Relaxed structures: P-3m1 CaCd2As2(0001) on Fd-3m Si(100)

7 cells of CaCd2As2(0001) on 8 of Si(100), with [1-100] along [011]; the film is strained by +0.8% and −0.2% in the plane and −0.2% along its normal. The learned potential PET-MAD placed the film on the substrate, for up to three pairs of terminations. DFT then relaxed up to 6 Å on each side of the interface, with the rest of the substrate held and the rest of the film rigid, and the same atoms of each slab alone.

The interface (56 As, 28 Ca, 56 Cd, 16 H and 136 Si atoms), relaxed in r2SCAN+rVV10:
292
Lattice="-7.6806 0 0 -3.8403 -15.3612 0 0 0 64.8" pbc="T T F"
H -9.598 -13.702 6.727
H -5.758 -13.702 6.727
H -9.598 -9.861 6.727
H -5.758 -9.861 6.727
H -5.758 -6.021 6.727
H -1.918 -6.021 6.727
H -5.758 -2.181 6.727
H -1.918 -2.181 6.727
H -9.606 -11.671 7.877
H -5.766 -11.671 7.877
H -9.606 -7.83 7.877
H -5.766 -7.83 7.877
H -5.766 -3.99 7.877
H -1.926 -3.99 7.877
H -5.766 -0.15 7.877
H -1.926 -0.15 7.877
Si -9.601 -13.138 8.101
Si -5.761 -13.138 8.101
Si -9.601 -9.298 8.101
Si -5.761 -9.298 8.101
Si -5.761 -5.457 8.101
Si -1.92 -5.457 8.101
Si -5.761 -1.617 8.101
Si -1.92 -1.617 8.101
Si -7.682 -13.466 9.392
Si -3.842 -13.466 9.392
Si -7.682 -9.625 9.392
Si -3.842 -9.625 9.392
Si -7.682 -5.785 9.392
Si -3.842 -5.785 9.392
Si -7.682 -1.945 9.392
Si -3.842 -1.945 9.392
Si -7.68 -11.543 10.748
Si -3.84 -11.543 10.748
Si -7.68 -7.703 10.748
Si -3.84 -7.703 10.748
Si -7.68 -3.863 10.748
Si -3.84 -3.863 10.748
Si -7.68 -0.022 10.748
Si -3.84 -0.022 10.748
Si -9.601 -15.359 12.104
Si -5.761 -15.359 12.104
Si -9.601 -11.519 12.104
Si -5.761 -11.519 12.104
Si -5.761 -7.679 12.104
Si -1.921 -7.679 12.104
Si -5.761 -3.838 12.104
Si -1.921 -3.838 12.104
Si -9.601 -13.441 13.459
Si -5.76 -13.441 13.459
Si -9.601 -9.601 13.459
Si -5.76 -9.601 13.459
Si -5.76 -5.76 13.459
Si -1.92 -5.76 13.459
Si -5.76 -1.92 13.459
Si -1.92 -1.92 13.459
Si -7.681 -13.441 14.817
Si -3.84 -13.441 14.817
Si -7.681 -9.601 14.817
Si -3.84 -9.601 14.817
Si -7.681 -5.76 14.817
Si -3.84 -5.76 14.817
Si -7.681 -1.92 14.817
Si -3.84 -1.92 14.817
Si -7.681 -11.521 16.174
Si -3.84 -11.521 16.174
Si -7.681 -7.681 16.174
Si -3.84 -7.681 16.174
Si -7.681 -3.84 16.174
Si -3.84 -3.84 16.174
Si -3.84 0 16.174
Si 0 0 16.174
Si -9.601 -11.521 17.532
Si -5.76 -11.521 17.532
Si -5.76 -7.681 17.532
Si -1.92 -7.681 17.532
Si -5.76 -3.84 17.532
Si -1.92 -3.84 17.532
Si -5.76 0 17.532
Si -1.92 0 17.532
Si -9.601 -13.441 18.89
Si -5.76 -13.441 18.89
Si -9.601 -9.601 18.89
Si -5.76 -9.601 18.89
Si -5.76 -5.76 18.89
Si -1.92 -5.76 18.89
Si -5.76 -1.92 18.89
Si -1.92 -1.92 18.89
Si -7.681 -13.441 20.248
Si -3.84 -13.441 20.248
Si -7.681 -9.601 20.248
Si -3.84 -9.601 20.248
Si -7.681 -5.76 20.248
Si -3.84 -5.76 20.248
Si -7.681 -1.92 20.248
Si -3.84 -1.92 20.248
Si -7.681 -11.521 21.605
Si -3.84 -11.521 21.605
Si -7.681 -7.681 21.605
Si -3.84 -7.681 21.605
Si -7.681 -3.84 21.605
Si -3.84 -3.84 21.605
Si -3.84 0 21.605
Si 0 0 21.605
Si -9.601 -11.521 22.963
Si -5.76 -11.521 22.963
Si -5.76 -7.681 22.963
Si -1.92 -7.681 22.963
Si -5.76 -3.84 22.963
Si -1.92 -3.84 22.963
Si -5.76 0 22.963
Si -1.92 0 22.963
Si -9.601 -13.441 24.321
Si -5.76 -13.441 24.321
Si -9.601 -9.601 24.321
Si -5.76 -9.601 24.321
Si -5.76 -5.76 24.321
Si -1.92 -5.76 24.321
Si -5.76 -1.92 24.321
Si -1.92 -1.92 24.321
Si -7.661 -13.466 25.641
Si -7.661 -9.578 25.641
Si -3.848 -5.879 25.666
Si -7.68 -5.674 25.66
Si -3.84 -2.009 25.66
Si -7.688 -1.804 25.667
Si -3.867 -13.432 25.769
Si -3.867 -9.613 25.769
Si -7.67 -11.523 26.946
Si -7.661 -7.619 26.939
Si -3.821 -0.065 26.939
Si -3.879 -3.986 26.972
Si -7.719 -3.697 26.973
Si -3.889 -15.348 27.191
Si -3.887 -11.522 27.193
Si -3.889 -7.697 27.191
Si -9.5 -7.65 28.343
Si -1.963 -3.851 28.307
Si -5.803 -3.834 28.307
Si -5.659 -0.034 28.343
Si -9.506 -11.523 28.362
Si -5.911 -11.523 28.532
Si -5.914 -7.611 28.542
Si -2.074 -0.074 28.542
Si -9.073 -13.471 29.62
Si -9.073 -9.575 29.62
Si -9.084 -5.703 29.608
Si -5.244 -1.982 29.608
Si -6.6 -13.486 29.743
Si -6.6 -9.561 29.743
Si -6.593 -5.599 29.729
Si -2.753 -2.086 29.729
Cd -3.099 -5.262 31.518
Cd -6.939 -2.427 31.517
Cd -10.612 -13.669 31.648
Cd -2.932 -9.384 31.648
As -5.724 -13.634 32.043
As -5.724 -9.416 32.043
As -5.825 -5.059 32.044
As -1.984 -2.63 32.043
Cd -7.343 -7.303 32.128
Cd -3.503 -0.387 32.129
Cd -7.363 -11.526 32.2
As -9.771 -11.526 33.085
As -2.074 -7.213 33.073
As -5.915 -0.478 33.074
Ca -4.629 -11.528 34.276
Ca -4.634 -7.145 34.256
Ca -8.501 -4.921 34.294
Ca -4.661 -2.772 34.293
Ca -0.794 -0.549 34.257
Ca -8.618 -13.695 34.572
Ca -8.618 -9.358 34.571
As -7.205 -11.527 36.048
As -7.218 -7.123 36.015
As -3.409 -4.931 35.991
As -7.249 -2.763 35.99
As -3.377 -0.571 36.015
As -3.452 -13.726 36.08
As -3.452 -9.329 36.08
Cd -5.963 -13.722 36.96
Cd -9.803 -11.528 36.96
Cd -5.963 -9.333 36.96
Cd -2.123 -7.139 36.96
Cd -5.963 -4.944 36.96
Cd -2.123 -2.75 36.96
Cd -5.963 -0.555 36.96
Cd -11.092 -13.721 38.866
Cd -7.251 -11.526 38.866
Cd -3.411 -9.332 38.866
Cd -7.251 -7.137 38.866
Cd -3.411 -4.943 38.866
Cd -7.251 -2.748 38.866
Cd -3.411 -0.554 38.866
As -5.964 -13.72 39.801
As -9.804 -11.526 39.801
As -5.964 -9.331 39.801
As -2.124 -7.137 39.801
As -5.964 -4.942 39.801
As -2.124 -2.748 39.801
As -5.964 -0.553 39.801
Ca -8.527 -13.721 41.486
Ca -4.686 -11.527 41.486
Ca -8.527 -9.332 41.486
Ca -4.686 -7.138 41.486
Ca -8.527 -4.944 41.486
Ca -4.686 -2.749 41.486
Ca -0.846 -0.555 41.486
As -11.089 -13.72 43.171
As -7.249 -11.526 43.171
As -3.409 -9.331 43.171
As -7.249 -7.137 43.171
As -3.409 -4.942 43.171
As -7.249 -2.748 43.171
As -3.409 -0.553 43.171
Cd -5.963 -13.722 44.103
Cd -9.803 -11.528 44.103
Cd -5.963 -9.333 44.103
Cd -2.123 -7.139 44.103
Cd -5.963 -4.944 44.103
Cd -2.123 -2.75 44.103
Cd -5.963 -0.555 44.103
Cd -11.092 -13.721 46.009
Cd -7.251 -11.526 46.009
Cd -3.411 -9.332 46.009
Cd -7.251 -7.137 46.009
Cd -3.411 -4.943 46.009
Cd -7.251 -2.748 46.009
Cd -3.411 -0.554 46.009
As -5.964 -13.72 46.944
As -9.804 -11.526 46.944
As -5.964 -9.331 46.944
As -2.124 -7.137 46.944
As -5.964 -4.942 46.944
As -2.124 -2.748 46.944
As -5.964 -0.553 46.944
Ca -8.527 -13.721 48.629
Ca -4.686 -11.527 48.629
Ca -8.527 -9.332 48.629
Ca -4.686 -7.138 48.629
Ca -8.527 -4.944 48.629
Ca -4.686 -2.749 48.629
Ca -0.846 -0.555 48.629
As -11.089 -13.72 50.315
As -7.249 -11.526 50.315
As -3.409 -9.331 50.315
As -7.249 -7.137 50.315
As -3.409 -4.942 50.315
As -7.249 -2.748 50.315
As -3.409 -0.553 50.315
Cd -5.963 -13.722 51.247
Cd -9.803 -11.528 51.247
Cd -5.963 -9.333 51.247
Cd -2.123 -7.139 51.247
Cd -5.963 -4.944 51.247
Cd -2.123 -2.75 51.247
Cd -5.963 -0.555 51.247
Cd -11.092 -13.721 53.152
Cd -7.251 -11.526 53.152
Cd -3.411 -9.332 53.152
Cd -7.251 -7.137 53.152
Cd -3.411 -4.943 53.152
Cd -7.251 -2.748 53.152
Cd -3.411 -0.554 53.152
As -5.963 -13.72 54.061
As -9.803 -11.526 54.061
As -5.963 -9.331 54.061
As -2.123 -7.137 54.061
As -5.963 -4.942 54.061
As -2.123 -2.748 54.061
As -5.963 -0.554 54.061
Ca -8.52 -13.718 55.739
Ca -4.68 -11.524 55.739
Ca -8.52 -9.329 55.739
Ca -4.68 -7.135 55.739
Ca -8.52 -4.94 55.739
Ca -4.68 -2.746 55.739
Ca -0.84 -0.551 55.739
As -11.091 -13.72 57.54
As -7.251 -11.526 57.54
As -3.411 -9.332 57.54
As -7.251 -7.137 57.54
As -3.411 -4.943 57.54
As -7.251 -2.748 57.54
As -3.411 -0.554 57.54
Cd -5.96 -13.72 58.102
Cd -9.801 -11.526 58.102
Cd -5.96 -9.332 58.102
Cd -2.12 -7.137 58.102
Cd -5.96 -4.943 58.102
Cd -2.12 -2.748 58.102
Cd -5.96 -0.554 58.102

The strained slab of P-3m1 CaCd2As2(0001) alone (56 As, 28 Ca and 56 Cd atoms), relaxed in r2SCAN+rVV10:
140
Lattice="-7.6806 0 0 -3.8403 -15.3612 0 0 0 40.32" pbc="T T F"
Cd -3.437 -13.728 7.114
Cd -7.277 -11.534 7.114
Cd -3.437 -9.339 7.114
Cd -7.277 -7.145 7.114
Cd -3.437 -4.95 7.114
Cd -7.277 -2.756 7.114
Cd -3.437 -0.561 7.114
As -5.988 -13.728 7.678
As -9.828 -11.534 7.678
As -5.988 -9.339 7.678
As -2.147 -7.145 7.678
As -5.988 -4.95 7.678
As -2.147 -2.756 7.678
As -5.988 -0.561 7.678
Ca -8.552 -13.727 9.479
Ca -4.711 -11.533 9.479
Ca -8.552 -9.338 9.479
Ca -4.711 -7.144 9.479
Ca -8.552 -4.95 9.479
Ca -4.711 -2.755 9.479
Ca -0.871 -0.561 9.479
As -11.11 -13.727 11.157
As -7.269 -11.533 11.157
As -3.429 -9.339 11.157
As -7.269 -7.144 11.157
As -3.429 -4.95 11.157
As -7.269 -2.755 11.157
As -3.429 -0.561 11.157
Cd -5.98 -13.728 12.065
Cd -9.82 -11.534 12.065
Cd -5.98 -9.339 12.065
Cd -2.139 -7.145 12.065
Cd -5.98 -4.95 12.065
Cd -2.139 -2.756 12.065
Cd -5.98 -0.561 12.065
Cd -11.108 -13.727 13.97
Cd -7.268 -11.532 13.97
Cd -3.428 -9.338 13.97
Cd -7.268 -7.143 13.97
Cd -3.428 -4.949 13.97
Cd -7.268 -2.754 13.97
Cd -3.428 -0.56 13.97
As -5.981 -13.726 14.905
As -9.821 -11.532 14.905
As -5.981 -9.337 14.905
As -2.14 -7.143 14.905
As -5.981 -4.948 14.905
As -2.14 -2.754 14.905
As -5.981 -0.559 14.905
Ca -8.543 -13.727 16.59
Ca -4.703 -11.533 16.59
Ca -8.543 -9.338 16.59
Ca -4.703 -7.144 16.59
Ca -8.543 -4.949 16.59
Ca -4.703 -2.755 16.59
Ca -0.863 -0.561 16.59
As -11.106 -13.726 18.276
As -7.266 -11.532 18.276
As -3.425 -9.337 18.276
As -7.266 -7.143 18.276
As -3.425 -4.948 18.276
As -7.266 -2.754 18.276
As -3.425 -0.559 18.276
Cd -5.98 -13.728 19.208
Cd -9.82 -11.534 19.208
Cd -5.98 -9.339 19.208
Cd -2.139 -7.145 19.208
Cd -5.98 -4.95 19.208
Cd -2.139 -2.756 19.208
Cd -5.98 -0.561 19.208
Cd -11.108 -13.727 21.113
Cd -7.268 -11.532 21.113
Cd -3.428 -9.338 21.113
Cd -7.268 -7.143 21.113
Cd -3.428 -4.949 21.113
Cd -7.268 -2.754 21.113
Cd -3.428 -0.56 21.113
As -5.981 -13.726 22.049
As -9.821 -11.532 22.049
As -5.981 -9.337 22.049
As -2.14 -7.143 22.049
As -5.981 -4.948 22.049
As -2.14 -2.754 22.049
As -5.981 -0.559 22.049
Ca -8.543 -13.727 23.733
Ca -4.703 -11.533 23.733
Ca -8.543 -9.338 23.733
Ca -4.703 -7.144 23.733
Ca -8.543 -4.949 23.733
Ca -4.703 -2.755 23.733
Ca -0.863 -0.561 23.733
As -11.106 -13.726 25.419
As -7.266 -11.532 25.419
As -3.425 -9.337 25.419
As -7.266 -7.143 25.419
As -3.425 -4.948 25.419
As -7.266 -2.754 25.419
As -3.425 -0.559 25.419
Cd -5.98 -13.728 26.351
Cd -9.82 -11.534 26.351
Cd -5.98 -9.339 26.351
Cd -2.139 -7.145 26.351
Cd -5.98 -4.95 26.351
Cd -2.139 -2.756 26.351
Cd -5.98 -0.561 26.351
Cd -11.108 -13.727 28.257
Cd -7.268 -11.532 28.257
Cd -3.428 -9.338 28.257
Cd -7.268 -7.143 28.257
Cd -3.428 -4.949 28.257
Cd -7.268 -2.754 28.257
Cd -3.428 -0.56 28.257
As -5.98 -13.726 29.165
As -9.82 -11.532 29.165
As -5.98 -9.337 29.165
As -2.14 -7.143 29.165
As -5.98 -4.949 29.165
As -2.14 -2.754 29.165
As -5.98 -0.56 29.165
Ca -8.537 -13.724 30.844
Ca -4.697 -11.53 30.844
Ca -8.537 -9.335 30.844
Ca -4.697 -7.141 30.844
Ca -8.537 -4.946 30.844
Ca -4.697 -2.752 30.844
Ca -0.856 -0.557 30.844
As -11.108 -13.726 32.645
As -7.268 -11.532 32.645
As -3.427 -9.338 32.645
As -7.268 -7.143 32.645
As -3.427 -4.949 32.645
As -7.268 -2.754 32.645
As -3.427 -0.56 32.645
Cd -5.977 -13.726 33.206
Cd -9.817 -11.532 33.206
Cd -5.977 -9.338 33.206
Cd -2.137 -7.143 33.206
Cd -5.977 -4.949 33.206
Cd -2.137 -2.754 33.206
Cd -5.977 -0.56 33.206
